Relaxed point defects in CsZn3CdGa3Al2Te3Se9 (P1)

Each is one defect in a periodic cell, named by the atoms that it adds and removes. Nearby atoms may have rearranged, and its site needn't be the most stable one. Unless it was free, the lattice is the bulk crystal's, which may come from another functional.

Cs in place of one Se atom (Al6Cd3Cs4Ga9Se26Te9Zn9, charge -1), relaxed in r2SCAN+rVV10:
66
Lattice="-5.3335 4.8033 7.7774 -6.2726 3.6763 -7.8672 -8.8351 -12.2209 7.871" pbc="T T T"
Al -7.182 0.414 -4.443
Zn -8.858 5.578 -2.981
Se -6.427 1.705 -2.557
Se -9.64 3.403 -1.915
Ga -4.561 0.476 -1.655
Te -10.875 -3.314 -0.974
Te -5.669 -1.58 -0.591
Ga -11.452 3.818 -0.381
Ga -8.874 -4.737 -0.187
Cs -8.992 -0.05 -0.036
Cs -13.255 -6.366 0.132
Te -12.337 1.535 0.532
Te -3.527 1.597 0.488
Se -7.34 3.126 1.146
Cd -13.011 -3.21 1.277
Se -10.657 4.978 1.736
Se -7.902 -3.505 1.836
Ga -14.309 1.983 2.293
Ga -5.477 2.031 2.253
Se -2.541 -1.789 2.551
Se -11.289 -1.649 2.584
Se -6.208 -0.189 2.789
Se -12.421 -8.706 2.877
Al -14.471 -4.766 2.919
Se -14.999 -0.194 2.924
Al -8.946 3.605 2.877
Al -6.237 -4.894 2.971
Se -15.869 -6.844 3.257
Se -9.802 1.474 3.42
Se -7.026 -7.056 3.51
Ga -12.456 -6.243 3.508
Al -9.718 -3.178 3.456
Zn -4.477 -1.355 4.064
Se -4.508 3.271 4.068
Zn -13.181 -1.298 4.163
Se -13.425 3.182 4.185
Zn -14.324 -8.438 4.376
Se -10.444 -5.205 4.414
Zn -7.971 0.164 4.419
Zn -16.743 0.326 4.543
Se -7.991 4.873 4.679
Se -5.258 -3.611 4.767
Se -13.959 -3.529 4.924
Se -17.602 -2.024 4.878
Zn -11.538 1.799 5.095
Zn -8.697 -6.732 5.229
Se -8.921 -1.891 5.343
Se -9.646 -8.896 6.009
Ga -15.908 -3.184 6.216
Ga -7.153 -3.248 6.243
Se -12.286 -0.263 6.153
Te -13.293 -6.953 6.347
Te -6.988 1.568 6.377
Te -17.267 -5.253 7.062
Te -8.231 -5.29 7.334
Ga -11.429 -8.298 7.516
Cs -11.581 -3.726 7.863
Cs -5.745 4.386 7.961
Cd -15.249 -6.673 8.345
Cd -8.964 1.702 8.316
Te -15.062 -2.191 8.477
Se -9.917 -0.634 9.06
Se -10.57 -7.181 9.464
Se -14.055 -5.429 10.296
Al -12.373 -6.955 10.986
Zn -15.997 -5.096 11.793

Cs in place of one Se atom (Al6Cd3Cs4Ga9Se26Te9Zn9, charge -3), loosely relaxed in r2SCAN+rVV10:
66
Lattice="-5.3335 4.8033 7.7774 -6.2726 3.6763 -7.8672 -8.8351 -12.2209 7.871" pbc="T T T"
Al -7.125 0.698 -4.392
Se -7.993 -1.272 -3.48
Zn -9.08 5.475 -2.66
Se -6.376 1.955 -2.496
Se -9.769 3.288 -1.82
Ga -4.662 0.528 -1.606
Te -10.481 -3.51 -1.319
Te -5.641 -1.549 -0.446
Ga -11.551 3.828 -0.309
Cs -8.985 0.013 -0.146
Cs -15.174 -8.124 0.299
Te -12.339 1.513 0.471
Te -3.619 1.626 0.547
Cd -12.479 -3.171 0.684
Se -7.391 3.129 1.205
Ga -11.771 -6.549 1.465
Se -7.607 -3.781 1.626
Se -10.684 5.025 1.755
Se -13.922 -4.951 1.91
Se -11.004 -1.699 2.293
Ga -5.558 2.022 2.336
Se -2.52 -1.602 2.508
Ga -14.05 1.824 2.644
Se -12.604 -8.635 2.911
Se -6.287 -0.193 2.898
Al -9.004 3.668 2.915
Al -6.083 -5.124 2.993
Al -9.494 -3.331 3.117
Se -15.207 -1.578 3.221
Al -15.711 -4.445 3.351
Se -16.269 -6.894 3.502
Se -9.831 1.535 3.471
Se -10.337 -5.499 3.597
Se -6.881 -7.23 3.68
Zn -13.397 -0.212 3.782
Zn -4.46 -1.383 4.04
Zn -10.931 -9.761 4.155
Se -4.728 3.193 4.238
Zn -14.311 -8.017 4.439
Zn -16.757 -0.315 4.602
Zn -8.019 0.237 4.564
Se -5.234 -3.674 4.731
Se -8.091 4.92 4.75
Cs -12.603 -3.477 4.876
Zn -8.847 -6.731 5.066
Se -8.907 -2.047 5.139
Zn -11.523 2.058 5.134
Se -18.19 -2.143 5.464
Ga -16.188 -3.668 5.723
Se -12.118 -0.205 5.841
Se -9.819 -8.784 6.129
Ga -7.128 -3.259 6.188
Te -13.359 -6.646 6.478
Te -7.037 1.7 6.525
Te -8.194 -5.367 7.189
Te -17.501 -5.335 7.325
Ga -13.966 -0.236 7.41
Ga -11.681 -8.264 7.543
Te -14.6 -2.719 7.766
Cd -15.361 -6.649 8.43
Cs -11.25 -3.878 8.464
Cd -8.975 1.633 8.488
Se -9.669 -0.813 9.216
Se -11.115 -7.175 9.672
Se -14.336 -5.356 10.459
Al -12.806 -6.877 11.368

Cs in place of one Se atom (Al6Cd3Cs4Ga9Se26Te9Zn9, charge +2, atomic moments summing to 0.5 μB), loosely relaxed in r2SCAN+rVV10:
66
Lattice="-5.3335 4.8033 7.7774 -6.2726 3.6763 -7.8672 -8.8351 -12.2209 7.871" pbc="T T T"
Se -8.65 1.994 -5.229
Al -7.077 0.406 -4.41
Se -6.302 1.628 -2.441
Zn -10.226 5.573 -2.089
Se -9.699 3.25 -1.747
Ga -4.478 0.271 -1.579
Te -10.478 -3.199 -1.384
Te -5.646 -1.721 -0.496
Ga -8.798 -4.739 -0.226
Ga -11.491 3.559 -0.127
Cs -8.956 -0.118 0.096
Cd -12.463 -3.125 0.491
Te -3.503 1.567 0.534
Te -12.413 1.287 0.622
Se -7.4 3.001 1.152
Se -13.646 -5.448 1.322
Se -7.915 -3.557 1.81
Se -10.582 4.899 1.783
Ga -5.534 1.928 2.221
Ga -11.732 -6.48 2.365
Al -14.655 -3.437 2.408
Ga -14.343 1.918 2.365
Se -11.397 -1.825 2.552
Se -12.476 -8.771 2.804
Al -6.203 -4.927 2.933
Se -15.056 -0.315 2.892
Se -6.176 -0.27 2.875
Al -8.944 3.488 2.944
Se -7.078 -7.074 3.421
Al -9.743 -3.264 3.415
Se -9.768 1.354 3.513
Cs -16.241 -6.732 3.686
Se -4.618 3.332 3.961
Zn -4.414 -1.439 4.097
Se -10.714 -5.322 4.214
Zn -13.238 -1.407 4.178
Se -13.338 3.162 4.187
Zn -16.862 0.2 4.449
Zn -7.901 0.141 4.549
Se -7.945 4.806 4.698
Se -14.269 -3.667 4.782
Se -5.248 -3.679 4.761
Zn -13.612 -8.833 4.858
Zn -8.847 -6.756 5.056
Se -17.987 -1.903 5.218
Zn -11.522 1.702 5.15
Se -8.95 -1.976 5.322
Se -9.687 -8.884 6.016
Ga -16.211 -3.21 6.143
Se -12.248 -0.434 6.145
Ga -7.162 -3.306 6.202
Te -13.282 -6.83 6.408
Te -6.787 1.529 6.529
Te -8.32 -5.38 7.194
Te -17.318 -5.327 7.187
Ga -11.481 -8.327 7.491
Cs -11.558 -3.633 7.819
Cd -15.271 -6.864 8.372
Te -15.132 -2.23 8.36
Cd -8.835 1.781 8.451
Se -9.839 -0.607 9.053
Se -10.74 -7.081 9.514
Se -14.146 -5.383 10.231
Al -12.492 -6.78 11.154
Zn -15.996 -5.14 11.809
Cs -14.256 -7.243 15.399

Cs in place of one Se atom (Al6Cd3Cs4Ga9Se26Te9Zn9, charge -2, atomic moments summing to 0.6 μB), relaxed in r2SCAN+rVV10:
66
Lattice="-5.3335 4.8033 7.7774 -6.2726 3.6763 -7.8672 -8.8351 -12.2209 7.871" pbc="T T T"
Al -7.123 0.704 -4.426
Se -8.006 -1.246 -3.497
Zn -9.062 5.44 -2.727
Se -6.331 1.965 -2.539
Se -9.749 3.273 -1.846
Ga -4.639 0.512 -1.64
Te -10.532 -3.456 -1.389
Te -5.665 -1.541 -0.469
Ga -11.533 3.843 -0.35
Cs -8.982 -0.008 -0.13
Cs -15.186 -8.232 0.22
Te -12.339 1.55 0.489
Te -3.618 1.595 0.521
Cd -12.439 -3.094 0.662
Se -7.404 3.092 1.176
Se -7.674 -3.77 1.66
Se -10.676 5.035 1.733
Se -13.768 -5.028 1.83
Ga -11.634 -6.464 2.006
Ga -5.577 1.971 2.299
Se -11.022 -1.707 2.361
Se -2.535 -1.613 2.487
Ga -14.08 1.871 2.621
Se -12.526 -8.611 2.868
Se -6.309 -0.233 2.879
Al -9.01 3.658 2.887
Al -6.116 -5.112 3.001
Al -9.492 -3.274 3.197
Se -15.208 -1.573 3.209
Al -15.634 -4.539 3.309
Se -16.202 -6.941 3.46
Se -9.841 1.53 3.465
Se -6.921 -7.231 3.663
Zn -13.501 -0.116 3.838
Se -10.318 -5.426 3.903
Zn -4.466 -1.389 4.03
Zn -10.826 -9.786 4.105
Se -4.701 3.163 4.172
Zn -14.262 -8.057 4.446
Zn -16.787 -0.327 4.566
Zn -8.012 0.257 4.556
Se -5.267 -3.666 4.738
Se -8.071 4.939 4.694
Cs -12.704 -3.376 4.954
Zn -11.541 2.07 5.112
Zn -8.734 -6.793 5.216
Se -8.922 -1.998 5.208
Ga -16.226 -3.695 5.667
Se -12.177 -0.177 5.879
Se -9.78 -8.844 6.127
Ga -7.14 -3.236 6.222
Te -13.309 -6.677 6.463
Te -7.022 1.718 6.504
Te -17.497 -5.378 7.272
Te -8.231 -5.317 7.286
Ga -14.042 -0.145 7.418
Ga -11.647 -8.309 7.54
Te -14.893 -2.571 7.838
Cd -15.356 -6.717 8.357
Cs -11.356 -3.882 8.471
Cd -8.985 1.626 8.453
Se -9.717 -0.805 9.205
Se -11.013 -7.206 9.631
Se -14.285 -5.402 10.36
Al -12.76 -6.921 11.292
Se -11.934 -5.857 13.275

Cs in place of one Te atom (Al6Cd3Cs4Ga9Se27Te8Zn9, charge +1), loosely relaxed in r2SCAN+rVV10:
66
Lattice="-5.3335 4.8033 7.7774 -6.2726 3.6763 -7.8672 -8.8351 -12.2209 7.871" pbc="T T T"
Al -7.171 0.428 -4.455
Zn -5.622 3.725 -3.358
Zn -8.973 5.692 -2.694
Se -6.477 1.637 -2.478
Se -9.634 3.499 -1.768
Ga -4.627 0.353 -1.609
Te -10.481 -3.308 -1.337
Te -5.724 -1.725 -0.557
Ga -11.486 3.881 -0.285
Cs -8.944 0.007 0.018
Cs -0.078 0.064 0.055
Te -3.559 1.553 0.508
Cd -12.437 -3.29 0.625
Te -12.332 1.552 0.58
Se -7.322 3.136 1.191
Cs -9.786 -6.905 1.526
Se -13.394 -5.616 1.462
Se -7.931 -3.649 1.821
Se -10.607 5.046 1.771
Ga -14.332 1.978 2.297
Ga -5.466 2.035 2.324
Se -11.177 -1.771 2.353
Se -2.475 -1.72 2.553
Al -15.33 -4.963 2.725
Se -15.047 -0.249 2.852
Se -6.156 -0.179 2.878
Al -8.974 3.592 2.901
Al -6.22 -4.775 3.01
Se -12.452 -8.649 3.076
Se -16.174 -7.061 3.442
Al -9.578 -3.152 3.432
Se -9.766 1.432 3.449
Se -7.078 -6.956 3.53
Ga -12.469 -6.284 3.7
Zn -13.086 -1.49 3.763
Zn -4.351 -1.289 4.127
Se -4.551 3.343 4.14
Se -13.379 3.158 4.158
Se -14.146 -3.724 4.368
Se -10.562 -5.116 4.54
Zn -7.889 0.247 4.539
Se -8.03 4.846 4.73
Se -5.177 -3.571 4.829
Zn -11.557 1.692 5.08
Zn -8.738 -6.727 5.29
Se -8.887 -1.89 5.378
Ga -15.841 -2.886 5.884
Se -12.277 -0.576 5.888
Se -9.599 -8.891 6.109
Ga -14.608 -0.714 6.247
Ga -7.079 -3.213 6.267
Te -13.341 -6.878 6.361
Te -6.942 1.717 6.481
Te -17.057 -4.879 7.141
Ga -11.513 -8.388 7.443
Te -8.127 -5.332 7.364
Cs -11.5 -3.654 7.871
Cd -15.378 -6.66 8.403
Cd -8.938 1.728 8.391
Se -9.928 -0.611 9.098
Se -10.669 -7.181 9.471
Se -14.118 -5.367 10.285
Al -12.47 -6.866 11.113
Zn -16.009 -5.14 11.951
Zn -10.629 -3.428 12.27
Se -11.643 -5.592 12.953

Cs in place of one Te atom (Al6Cd3Cs4Ga9Se27Te8Zn9, charge +3), relaxed in r2SCAN+rVV10:
66
Lattice="-5.3335 4.8033 7.7774 -6.2726 3.6763 -7.8672 -8.8351 -12.2209 7.871" pbc="T T T"
Al -7.174 0.503 -4.433
Zn -9.278 5.04 -3.363
Se -6.376 1.78 -2.53
Se -9.698 3.327 -1.755
Ga -4.609 0.442 -1.607
Te -10.526 -3.204 -1.32
Te -5.72 -1.595 -0.536
Ga -11.601 3.8 -0.297
Ga -8.711 -4.619 -0.224
Cs -9.014 -0.001 0.014
Cs -0.206 0.094 0.117
Cd -12.532 -3.043 0.572
Te -12.414 1.484 0.553
Te -3.594 1.609 0.574
Se -13.539 -5.417 1.213
Se -7.407 3.017 1.246
Se -10.657 4.989 1.74
Se -7.902 -3.499 1.836
Ga -11.694 -6.468 2.349
Ga -14.353 2.012 2.311
Ga -5.558 1.902 2.377
Se -11.345 -1.714 2.479
Se -2.514 -1.67 2.574
Se -12.407 -8.72 2.828
Al -15.172 -4.848 2.88
Se -6.231 -0.281 2.949
Se -15.088 -0.219 2.861
Al -6.237 -4.911 2.977
Al -9.034 3.591 2.97
Al -9.769 -3.21 3.404
Se -7.126 -7.069 3.469
Se -9.835 1.434 3.453
Se -15.953 -6.985 3.561
Zn -13.198 -1.266 4.001
Zn -4.435 -1.493 4.11
Se -10.691 -5.304 4.183
Se -13.401 3.236 4.157
Se -4.512 3.237 4.206
Zn -14.139 -8.388 4.538
Zn -16.857 0.291 4.45
Zn -8.016 0.2 4.564
Se -14.137 -3.598 4.694
Se -8.025 4.877 4.729
Se -5.289 -3.691 4.824
Zn -8.846 -6.732 5.149
Zn -11.558 1.821 5.112
Se -17.972 -1.979 5.348
Se -9.009 -1.957 5.324
Ga -15.775 -2.464 5.913
Se -9.639 -8.907 6.064
Se -12.265 -0.368 6.058
Ga -7.211 -3.252 6.235
Te -13.181 -6.796 6.422
Te -6.993 1.688 6.465
Te -8.336 -5.332 7.251
Cs -17.147 -5.535 7.409
Ga -11.427 -8.348 7.542
Cs -11.549 -3.598 7.838
Te -15.023 -2.208 8.366
Cd -8.974 1.781 8.393
Cd -14.507 -7.367 8.715
Se -9.93 -0.585 9.066
Se -10.571 -7.15 9.623
Se -14.026 -5.464 10.376
Al -12.358 -6.918 11.246
Zn -16.024 -5.121 11.887

Cs in place of one Te atom (Al6Cd3Cs4Ga9Se27Te8Zn9, charge -1), loosely relaxed in r2SCAN+rVV10:
66
Lattice="-5.3335 4.8033 7.7774 -6.2726 3.6763 -7.8672 -8.8351 -12.2209 7.871" pbc="T T T"
Al -7.133 0.515 -4.399
Zn -8.774 5.426 -2.71
Se -6.275 1.876 -2.591
Se -9.628 3.317 -1.7
Ga -4.662 0.419 -1.572
Te -10.581 -3.306 -1.298
Te -5.787 -1.623 -0.48
Ga -11.478 3.866 -0.26
Cs -9.073 -0.125 0.154
Cd -12.514 -2.983 0.624
Te -3.54 1.518 0.576
Te -12.408 1.573 0.6
Se -13.518 -5.358 1.143
Se -7.423 2.893 1.296
Se -8 -3.63 1.794
Se -10.607 5.029 1.788
Ga -11.281 -6.114 1.964
Ga -5.457 1.941 2.388
Ga -14.387 2.04 2.364
Se -11.342 -1.687 2.57
Se -2.494 -1.696 2.592
Se -12.167 -8.448 2.749
Se -15.113 -0.184 2.829
Al -15.113 -4.943 2.854
Al -6.324 -4.784 3.001
Se -6.199 -0.249 2.97
Al -9.029 3.567 2.992
Se -15.922 -7.099 3.429
Al -9.661 -3.164 3.412
Se -7.109 -6.954 3.594
Se -9.908 1.461 3.632
Zn -13.299 -1.362 4.052
Zn -10.789 -9.85 4.16
Se -10.705 -5.185 4.194
Zn -4.38 -1.372 4.173
Se -4.39 3.042 4.243
Se -13.399 3.251 4.209
Zn -13.95 -8.201 4.395
Zn -16.897 0.222 4.446
Se -14.178 -3.643 4.603
Zn -7.938 0.329 4.57
Se -5.254 -3.628 4.848
Se -8.091 4.891 4.772
Zn -8.932 -6.637 5.174
Se -8.895 -1.835 5.308
Zn -11.763 1.616 5.309
Se -9.66 -8.848 6.072
Ga -15.969 -2.869 6.065
Se -12.727 -0.475 6.208
Ga -7.156 -3.183 6.266
Te -13.172 -6.815 6.525
Te -6.943 1.739 6.538
Te -17.091 -5.119 7.121
Cs -11.235 -3.427 7.247
Te -8.284 -5.27 7.281
Ga -15.263 -0.81 7.401
Ga -11.464 -8.392 7.592
Cs -8.834 -12.084 7.878
Cd -15.37 -7.044 8.204
Cd -8.982 1.785 8.416
Cs -14.142 -3.542 8.911
Se -9.971 -0.555 9.124
Se -10.579 -7.232 9.619
Se -14.399 -6.203 10.538
Al -12.379 -7.113 11.242
Se -11.724 -5.62 12.969

Cs in place of one Te atom (Al6Cd3Cs4Ga9Se27Te8Zn9, charge -3), loosely relaxed in r2SCAN+rVV10:
66
Lattice="-5.3335 4.8033 7.7774 -6.2726 3.6763 -7.8672 -8.8351 -12.2209 7.871" pbc="T T T"
Al -7.136 0.549 -4.441
Zn -8.771 5.411 -2.695
Se -6.344 1.879 -2.588
Se -9.656 3.279 -1.72
Ga -4.704 0.456 -1.575
Te -10.438 -3.411 -1.284
Te -5.794 -1.616 -0.556
Ga -11.483 3.867 -0.274
Cs -9.104 -0.147 0.063
Cd -12.46 -3.064 0.503
Te -3.536 1.564 0.54
Te -12.433 1.589 0.593
Se -13.678 -5.294 1.155
Se -7.393 2.863 1.227
Ga -11.328 -6.208 1.717
Se -10.606 5.043 1.762
Se -7.887 -3.391 1.913
Ga -14.416 2.044 2.346
Ga -5.434 1.966 2.381
Se -11.347 -1.708 2.473
Se -2.502 -1.66 2.552
Se -12.301 -8.571 2.807
Se -15.143 -0.163 2.804
Al -15.147 -4.822 2.92
Se -6.167 -0.242 2.935
Al -8.964 3.606 2.919
Al -6.311 -4.757 3.018
Se -15.942 -7.031 3.431
Al -9.709 -3.153 3.426
Se -9.795 1.479 3.472
Se -7.106 -6.915 3.588
Zn -13.29 -1.381 3.985
Se -13.393 3.296 4.149
Zn -10.859 -9.869 4.19
Se -10.749 -5.151 4.16
Zn -4.395 -1.406 4.158
Se -4.374 3.037 4.239
Zn -14.001 -8.167 4.418
Zn -16.893 0.229 4.492
Zn -7.912 0.306 4.543
Se -14.314 -3.52 4.686
Se -8.134 4.858 4.803
Se -5.234 -3.641 4.881
Zn -9.003 -6.57 5.116
Zn -11.606 1.76 5.074
Se -8.922 -1.805 5.338
Se -12.363 -0.309 5.912
Se -9.702 -8.801 6.053
Ga -7.18 -3.172 6.25
Te -13.207 -6.751 6.52
Ga -16.044 -2.574 6.454
Te -6.937 1.75 6.513
Te -17.188 -5.197 7.136
Te -8.282 -5.262 7.26
Cs -11.373 -3.336 7.256
Ga -11.484 -8.313 7.585
Ga -14.414 -0.646 7.718
Cs -8.818 -12.018 7.873
Cd -15.422 -7.036 8.155
Cd -8.993 1.82 8.371
Cs -14.3 -3.662 9.041
Se -9.981 -0.51 9.111
Se -10.658 -7.158 9.631
Se -14.545 -6.379 10.596
Al -12.425 -7.053 11.282
Se -11.81 -5.55 12.984

Cs in place of one Te atom (Al6Cd3Cs4Ga9Se27Te8Zn9, charge +2, atomic moments summing to 0.6 μB), loosely relaxed in r2SCAN+rVV10:
66
Lattice="-5.3335 4.8033 7.7774 -6.2726 3.6763 -7.8672 -8.8351 -12.2209 7.871" pbc="T T T"
Al -7.159 0.493 -4.458
Zn -9.28 5.06 -3.364
Se -6.37 1.76 -2.548
Se -9.692 3.351 -1.762
Ga -4.598 0.436 -1.612
Te -10.512 -3.193 -1.304
Te -5.731 -1.597 -0.547
Ga -11.586 3.821 -0.29
Ga -8.743 -4.668 -0.154
Cs -9.005 -0.012 0.01
Cs -0.107 0.056 0.09
Cd -12.52 -3.051 0.59
Te -12.409 1.505 0.564
Te -3.563 1.572 0.569
Se -13.531 -5.425 1.234
Se -7.417 2.984 1.235
Se -10.621 5.023 1.717
Se -7.882 -3.492 1.877
Ga -14.367 1.98 2.322
Ga -11.651 -6.46 2.358
Ga -5.544 1.891 2.356
Se -11.34 -1.721 2.513
Se -2.507 -1.682 2.555
Se -12.407 -8.726 2.803
Al -15.154 -4.841 2.908
Se -15.1 -0.238 2.861
Al -6.242 -4.93 3.004
Se -6.235 -0.28 2.962
Al -9.028 3.592 2.955
Al -9.761 -3.222 3.43
Se -7.112 -7.09 3.501
Se -15.981 -6.999 3.535
Se -9.85 1.444 3.458
Zn -13.235 -1.388 4.037
Zn -4.428 -1.495 4.107
Se -13.382 3.229 4.139
Se -10.696 -5.296 4.233
Se -4.538 3.227 4.182
Zn -14.161 -8.397 4.48
Zn -16.89 0.217 4.507
Zn -8.033 0.206 4.569
Se -14.178 -3.67 4.735
Se -8.021 4.881 4.711
Se -5.282 -3.684 4.836
Zn -11.584 1.773 5.125
Zn -8.842 -6.73 5.162
Se -8.997 -1.951 5.346
Se -18.049 -2.065 5.376
Ga -15.645 -1.98 5.756
Se -9.65 -8.906 6.073
Se -12.291 -0.384 6.08
Ga -7.205 -3.256 6.255
Te -13.203 -6.84 6.407
Te -6.997 1.695 6.472
Cs -17.02 -5.305 7.201
Te -8.343 -5.331 7.278
Ga -11.43 -8.353 7.557
Cs -11.583 -3.631 7.85
Te -15.05 -2.207 8.402
Cd -8.993 1.758 8.394
Cd -14.602 -7.348 8.679
Se -9.939 -0.6 9.08
Se -10.582 -7.171 9.627
Se -14.055 -5.48 10.344
Al -12.369 -6.903 11.258
Zn -16.018 -5.099 11.875

Cs in place of one Te atom (Al6Cd3Cs4Ga9Se27Te8Zn9, charge -2, atomic moments summing to 0.6 μB), loosely relaxed in r2SCAN+rVV10:
66
Lattice="-5.3335 4.8033 7.7774 -6.2726 3.6763 -7.8672 -8.8351 -12.2209 7.871" pbc="T T T"
Al -7.13 0.54 -4.429
Zn -8.771 5.443 -2.7
Se -6.321 1.876 -2.586
Se -9.637 3.32 -1.708
Ga -4.687 0.443 -1.575
Te -10.528 -3.305 -1.329
Te -5.795 -1.618 -0.525
Ga -11.484 3.876 -0.272
Cs -9.078 -0.106 0.104
Cd -12.489 -3.022 0.552
Te -3.537 1.547 0.554
Te -12.421 1.583 0.585
Se -13.594 -5.323 1.14
Se -7.403 2.906 1.263
Se -7.969 -3.529 1.825
Se -10.6 5.05 1.765
Ga -11.303 -6.125 1.902
Ga -14.398 2.049 2.35
Ga -5.444 1.965 2.38
Se -11.336 -1.695 2.503
Se -2.493 -1.67 2.562
Se -12.244 -8.502 2.8
Se -15.123 -0.17 2.807
Al -15.137 -4.879 2.866
Se -6.18 -0.235 2.949
Al -6.332 -4.762 3
Al -8.999 3.597 2.955
Se -15.934 -7.055 3.433
Al -9.688 -3.158 3.419
Se -9.851 1.476 3.547
Se -7.12 -6.931 3.575
Zn -13.281 -1.376 3.996
Zn -10.836 -9.854 4.185
Se -10.751 -5.141 4.218
Zn -4.373 -1.365 4.162
Se -4.386 3.057 4.24
Se -13.389 3.282 4.168
Zn -13.984 -8.183 4.421
Zn -16.9 0.242 4.451
Se -14.223 -3.592 4.618
Zn -7.923 0.322 4.552
Se -5.255 -3.609 4.843
Se -8.112 4.877 4.79
Zn -8.981 -6.596 5.136
Zn -11.682 1.679 5.182
Se -8.915 -1.814 5.316
Se -12.542 -0.394 6.05
Se -9.69 -8.81 6.068
Ga -7.174 -3.173 6.249
Ga -15.963 -2.718 6.189
Te -13.199 -6.767 6.526
Te -6.94 1.756 6.516
Te -17.126 -5.117 7.114
Te -8.286 -5.261 7.262
Cs -11.278 -3.379 7.308
Ga -14.873 -0.686 7.505
Ga -11.486 -8.337 7.592
Cs -8.818 -12.05 7.887
Cd -15.399 -7.005 8.193
Cd -8.988 1.814 8.386
Cs -14.251 -3.562 8.957
Se -9.975 -0.518 9.123
Se -10.62 -7.179 9.623
Se -14.459 -6.239 10.567
Al -12.402 -7.065 11.262
Se -11.75 -5.571 12.978

Cs in place of one Cd atom (Al6Cd2Cs4Ga9Se27Te9Zn9, charge -1), loosely relaxed in r2SCAN+rVV10:
66
Lattice="-5.3335 4.8033 7.7774 -6.2726 3.6763 -7.8672 -8.8351 -12.2209 7.871" pbc="T T T"
Cs -6.35 3.634 -7.777
Al -7.112 0.448 -4.407
Zn -8.945 5.407 -2.715
Se -6.337 1.712 -2.493
Se -9.665 3.248 -1.759
Ga -4.533 0.41 -1.602
Te -10.628 -3.165 -1.114
Te -5.637 -1.652 -0.523
Ga -11.474 3.763 -0.269
Ga -8.865 -4.649 -0.088
Cs -8.925 -0.092 0.231
Te -3.45 1.553 0.524
Te -12.358 1.445 0.649
Cs -13.534 -2.43 0.758
Se -13.705 -5.673 1.046
Se -7.285 3.101 1.196
Se -10.621 4.996 1.742
Se -7.949 -3.564 2.027
Ga -11.871 -6.763 2.055
Ga -5.382 2.06 2.281
Ga -14.325 1.984 2.412
Se -2.45 -1.756 2.556
Al -15.15 -5.11 2.845
Se -6.092 -0.135 2.839
Se -12.493 -8.945 2.86
Se -11.17 -1.779 2.869
Al -8.918 3.657 2.892
Se -15.012 -0.221 3.006
Al -6.224 -4.902 3.065
Se -16.044 -7.187 3.52
Se -9.777 1.554 3.455
Se -6.994 -7.089 3.562
Se -10.904 -5.549 3.796
Al -9.685 -3.323 3.848
Zn -4.368 -1.376 4.068
Zn -13.143 -1.388 4.189
Se -13.346 3.204 4.236
Se -4.443 3.237 4.153
Zn -7.792 0.511 4.431
Zn -14.139 -8.372 4.548
Se -14.179 -3.725 4.584
Zn -16.77 0.235 4.668
Se -7.951 4.849 4.733
Zn -9.077 -6.873 4.774
Se -5.215 -3.586 4.832
Se -17.85 -1.987 5.222
Zn -11.521 1.714 5.168
Se -8.778 -1.452 5.321
Se -9.589 -8.898 6.033
Ga -16.042 -3.328 6.052
Te -8.958 -4.653 6.172
Ga -7.104 -2.865 6.165
Se -12.324 -0.377 6.242
Te -13.129 -6.832 6.425
Te -6.836 1.724 6.527
Te -17.205 -5.342 7.187
Ga -11.412 -8.369 7.505
Cs -11.74 -3.635 8.136
Cd -15.122 -6.783 8.332
Te -15.097 -2.274 8.262
Cd -8.893 1.684 8.374
Se -9.894 -0.623 9.147
Se -10.545 -7.279 9.597
Se -14.031 -5.48 10.338
Al -12.37 -6.918 11.203
Zn -15.971 -5.128 11.854

Cd in place of one Se atom (Al6Cd4Cs3Ga9Se26Te9Zn9, charge +2), relaxed in r2SCAN+rVV10:
66
Lattice="-5.3335 4.8033 7.7774 -6.2726 3.6763 -7.8672 -8.8351 -12.2209 7.871" pbc="T T T"
Se -8.663 2.143 -5.205
Cd -7.742 4.814 -4.76
Al -7.063 0.524 -4.395
Se -6.287 1.767 -2.45
Zn -9.392 5.539 -2.449
Se -9.716 3.282 -1.752
Ga -4.495 0.355 -1.597
Te -10.588 -3.159 -1.333
Te -5.692 -1.622 -0.525
Ga -8.84 -4.671 -0.253
Ga -11.549 3.777 -0.216
Cs -9.01 -0.032 0.105
Cd -12.593 -3.098 0.575
Te -12.43 1.476 0.588
Te -3.478 1.583 0.582
Se -13.595 -5.495 1.236
Se -7.356 3.057 1.183
Se -7.946 -3.497 1.794
Se -10.601 5.009 1.763
Ga -11.673 -6.495 2.329
Ga -5.52 1.97 2.292
Ga -14.359 2.037 2.352
Se -11.437 -1.754 2.507
Se -12.448 -8.739 2.816
Se -15.124 -0.175 2.835
Al -15.243 -4.979 2.91
Se -6.232 -0.208 2.906
Al -8.969 3.565 2.913
Al -6.258 -4.86 2.962
Al -9.796 -3.212 3.378
Se -7.106 -7.019 3.451
Se -9.824 1.444 3.49
Zn -13.351 -1.377 4.014
Zn -4.49 -1.369 4.128
Se -4.519 3.285 4.066
Se -10.731 -5.285 4.177
Se -13.389 3.298 4.186
Zn -16.877 0.251 4.465
Zn -7.992 0.208 4.574
Se -14.256 -3.689 4.682
Se -7.968 4.872 4.678
Zn -13.743 -8.579 4.773
Se -5.304 -3.609 4.792
Zn -8.862 -6.681 5.086
Zn -11.595 1.772 5.122
Se -17.908 -1.925 5.229
Se -9.013 -1.943 5.3
Se -9.658 -8.843 6.025
Se -12.367 -0.384 6.026
Ga -16.108 -3.211 6.145
Ga -7.222 -3.236 6.239
Te -13.184 -6.771 6.48
Te -6.924 1.669 6.491
Te -17.176 -5.306 7.237
Te -8.363 -5.321 7.234
Ga -11.424 -8.314 7.551
Cs -11.563 -3.52 7.824
Cd -15.157 -6.837 8.421
Te -15.062 -2.192 8.353
Cd -8.884 1.87 8.415
Se -9.884 -0.478 9.089
Se -10.561 -7.184 9.608
Se -14.041 -5.404 10.3
Al -12.392 -6.84 11.18
Zn -15.965 -5.083 11.82
Cs -14.187 -7.271 15.314
